Relaxed structures: Fm-3m NdSe(100) on P-3m1 TiSe2(0001)

3 cells of NdSe(100) on 5 of TiSe2(0001), with [001] along [1-100]; the film is strained by +3.1% and −0.8% in the plane and +0.0% along its normal. The learned potential PET-MAD placed the film on the substrate, for up to three pairs of terminations. DFT then relaxed up to 6 Å on each side of the interface, with the rest of the substrate held and the rest of the film rigid, and the same atoms of each slab alone.

The interface (12 Nd, 32 Se and 10 Ti atoms), relaxed in r2SCAN+rVV10:
54
Lattice="0 6.1421 0 -8.8654 -3.0711 0 0 0 34.56" pbc="T T F"
Se -7.095 -2.047 6.649
Se -5.322 1.023 6.649
Se -1.775 1.024 6.649
Se -3.548 4.095 6.649
Se -0.002 4.095 6.649
Ti -7.101 -0.011 8.168
Ti -3.554 -0.011 8.168
Ti -5.327 3.06 8.168
Ti -1.781 3.06 8.168
Ti -0.008 6.131 8.168
Se -5.322 -1.021 9.689
Se -7.095 2.05 9.689
Se -3.549 2.05 9.689
Se -0.003 2.05 9.689
Se -1.776 5.121 9.689
Se -7.111 -2.065 12.679
Se -8.857 1.008 12.675
Se -5.345 1.032 12.667
Se -1.759 1.028 12.674
Se -3.549 4.098 12.693
Ti -3.562 0.028 14.114
Ti -7.109 -0.026 14.176
Ti -8.862 3.041 14.177
Ti -5.339 3.074 14.184
Ti -1.767 3.067 14.181
Se -3.553 2.013 15.685
Se -8.854 -1.05 15.767
Se -5.277 -1.019 15.801
Se -7.116 2.021 15.765
Se -1.832 5.121 15.799
Nd -3.563 3.702 18.013
Nd -6.551 0.37 18.127
Nd -0.582 0.376 18.128
Se -3.567 0.55 18.771
Se -6.504 3.513 18.783
Se -0.626 3.517 18.786
Se -6.521 0.476 21.484
Se -0.608 0.476 21.483
Se -3.565 3.562 21.484
Nd -3.565 0.487 21.669
Nd -6.517 3.548 21.683
Nd -0.613 3.549 21.683
Nd -6.52 0.478 24.609
Se -3.566 0.477 24.567
Nd -0.61 0.478 24.609
Se -6.521 3.548 24.567
Nd -3.565 3.549 24.609
Se -0.611 3.548 24.567
Nd -3.569 0.481 27.472
Nd -6.524 3.552 27.472
Nd -0.614 3.552 27.472
Se -6.523 0.481 27.784
Se -0.613 0.481 27.784
Se -3.568 3.552 27.784

The strained slab of Fm-3m NdSe(100) alone (12 Nd and 12 Se atoms), relaxed in r2SCAN+rVV10:
24
Lattice="0 6.1421 0 -8.8654 -3.0711 0 0 0 23.04" pbc="T T F"
Se -3.565 0.486 6.914
Se -6.52 3.558 6.914
Se -0.61 3.557 6.914
Nd -6.52 0.487 7.278
Nd -0.61 0.486 7.278
Nd -3.565 3.557 7.278
Nd -3.563 0.482 9.972
Nd -6.519 3.551 9.972
Nd -0.608 3.554 9.972
Se -6.518 0.48 10.123
Se -0.608 0.483 10.123
Se -3.563 3.554 10.123
Se -3.561 0.474 13.013
Se -6.516 3.545 13.013
Se -0.606 3.545 13.013
Nd -6.516 0.476 13.054
Nd -0.606 0.476 13.054
Nd -3.561 3.547 13.054
Nd -3.564 0.478 15.918
Nd -6.519 3.549 15.918
Nd -0.609 3.549 15.918
Se -6.519 0.478 16.23
Se -0.608 0.478 16.23
Se -3.563 3.549 16.23
